Relaxed structures: Pnnm CuSe2(101) on Fm-3m NaCl(100)

2 cells of CuSe2(101) on 5 of NaCl(100), with [11-1] along [01-3]; the film is strained by +0.2% and −0.7% in the plane and +0.5% along its normal. The learned potential PET-MAD placed the film on the substrate, for up to three pairs of terminations. DFT then relaxed up to 6 Å on each side of the interface, with the rest of the substrate held and the rest of the film rigid, and the same atoms of each slab alone.

The interface (35 Cl, 16 Cu, 35 Na and 32 Se atoms), relaxed in r2SCAN+rVV10:
118
Lattice="3.9255 7.8509 0 -7.8509 3.9255 0 0 0 43.2" pbc="T T F"
Cl -1.96 1.96 6.62
Cl -5.885 5.886 6.62
Cl -1.96 5.886 6.62
Cl 1.966 5.886 6.62
Cl -1.96 9.811 6.62
Na -7.848 3.925 6.727
Na -3.922 3.925 6.727
Na 0.003 3.924 6.727
Na -3.922 7.85 6.727
Na 0.003 7.85 6.727
Na -1.952 1.968 9.434
Na -5.877 5.893 9.434
Na -1.952 5.893 9.434
Na 1.974 5.893 9.434
Na -1.952 9.819 9.434
Cl -7.848 3.925 9.466
Cl -3.923 3.925 9.466
Cl 0.002 3.925 9.466
Cl -3.923 7.85 9.466
Cl 0.003 7.85 9.466
Na 0 0 12.233
Cl -1.963 1.963 12.233
Na -3.926 3.925 12.233
Na 0 3.925 12.233
Cl -5.888 5.888 12.233
Cl -1.963 5.888 12.233
Cl 1.963 5.888 12.233
Na -3.925 7.851 12.233
Na 0 7.851 12.233
Cl -1.963 9.814 12.233
Cl 0 0 15.008
Na -1.963 1.963 15.008
Cl -3.926 3.925 15.008
Cl 0 3.925 15.008
Na -5.888 5.888 15.008
Na -1.963 5.888 15.008
Na 1.963 5.888 15.008
Cl -3.925 7.851 15.008
Cl 0 7.851 15.008
Na -1.963 9.814 15.008
Na 0 0 17.784
Cl -1.963 1.963 17.784
Na -3.926 3.925 17.784
Na 0 3.925 17.784
Cl -5.888 5.888 17.784
Cl -1.963 5.888 17.784
Cl 1.963 5.888 17.784
Na -3.925 7.851 17.784
Na 0 7.851 17.784
Cl -1.963 9.814 17.784
Cl -3.946 3.928 20.542
Na -1.957 1.979 20.565
Cl 0.007 3.946 20.558
Na -5.901 5.897 20.573
Na -1.972 5.893 20.553
Na 1.971 5.891 20.597
Cl 0.013 7.848 20.562
Cl -3.936 7.857 20.568
Na -1.963 9.8 20.59
Cl -3.926 11.771 20.573
Cl -1.963 2.028 23.319
Na -7.837 3.93 23.332
Na -3.961 3.931 23.276
Na -0.013 3.971 23.324
Cl -1.994 5.885 23.299
Na -3.932 7.833 23.345
Na 0.032 7.857 23.31
Cl -5.934 5.907 23.363
Cl -1.942 9.762 23.399
Cl 1.997 5.893 23.468
Se -6.32 3.994 26.386
Se -3.822 6.484 26.373
Se -0.363 5.933 26.478
Se 2.049 8.368 26.493
Cu 0.057 1.911 27.125
Cu -3.968 4.103 27.103
Cu 1.996 5.983 27.121
Cu -1.896 7.792 27.113
Se -1.39 3.999 27.357
Se -5.769 7.396 27.364
Se 0.093 9.356 27.368
Se -3.341 9.914 27.376
Se 0.157 1.277 29.511
Se -4.234 4.622 29.488
Se 1.651 6.585 29.514
Se -1.816 7.153 29.499
Cu -1.763 4.608 29.868
Cu -5.716 6.693 29.863
Cu 0.156 8.656 29.876
Cu -3.721 10.501 29.874
Se -1.748 2.162 30.527
Se -5.226 2.77 30.516
Se 0.662 4.735 30.527
Se -3.715 8.045 30.526
Se -2.21 5.294 32.377
Se -5.673 5.874 32.369
Se 0.215 7.836 32.369
Se -4.173 11.182 32.377
Cu -1.692 1.38 32.996
Cu -5.648 3.426 32.988
Cu 0.24 5.389 32.988
Cu -3.655 7.268 32.996
Se 0.285 2.874 33.399
Se -3.172 3.415 33.398
Se -1.677 8.762 33.399
Se -5.135 9.303 33.398
Se -6.002 4.046 35.532
Se -0.114 6.009 35.532
Se -3.568 6.559 35.534
Se 2.32 8.522 35.534
Cu 0.385 2.251 35.768
Cu -3.456 3.971 35.767
Cu 2.432 5.934 35.767
Cu -1.577 8.139 35.768
Se -1.103 4.113 36.544
Se -5.497 7.481 36.546
Se 0.391 9.444 36.546
Se -3.065 10.001 36.544

The strained slab of Pnnm CuSe2(101) alone (16 Cu and 32 Se atoms), relaxed in r2SCAN+rVV10:
48
Lattice="3.9255 7.8509 0 -7.8509 3.9255 0 0 0 24" pbc="T T F"
Se -6.273 3.979 6.971
Se -0.385 5.942 6.971
Se -3.826 6.454 6.971
Se 2.062 8.416 6.971
Cu 0.071 1.896 7.691
Cu -3.926 4.076 7.691
Cu 1.962 6.038 7.69
Cu -1.891 7.785 7.691
Se -1.37 4.024 7.935
Se -5.766 7.397 7.936
Se 0.123 9.36 7.936
Se -3.333 9.912 7.935
Se 0.176 1.281 10.073
Se -4.212 4.632 10.072
Se 1.677 6.595 10.072
Se -1.787 7.169 10.073
Cu -1.735 4.621 10.437
Cu -5.698 6.702 10.436
Cu 0.19 8.665 10.436
Cu -3.697 10.509 10.438
Se -1.725 2.17 11.095
Se -5.201 2.779 11.091
Se 0.687 4.742 11.091
Se -3.688 8.058 11.095
Se -5.638 5.888 12.943
Se 0.25 7.85 12.943
Se -2.175 5.308 12.951
Se -4.138 11.196 12.951
Cu -1.656 1.394 13.57
Cu -5.613 3.44 13.562
Cu 0.275 5.403 13.562
Cu -3.619 7.282 13.57
Se 0.321 2.888 13.973
Se -3.137 3.429 13.972
Se -1.642 8.776 13.973
Se -5.099 9.317 13.972
Se -5.967 4.06 16.106
Se -0.078 6.023 16.106
Se -3.533 6.573 16.108
Se 2.355 8.536 16.108
Cu 0.421 2.265 16.342
Cu -3.421 3.985 16.341
Cu 2.467 5.948 16.341
Cu -1.542 8.153 16.342
Se -1.067 4.127 17.118
Se -5.462 7.495 17.12
Se 0.427 9.457 17.12
Se -3.03 10.015 17.118
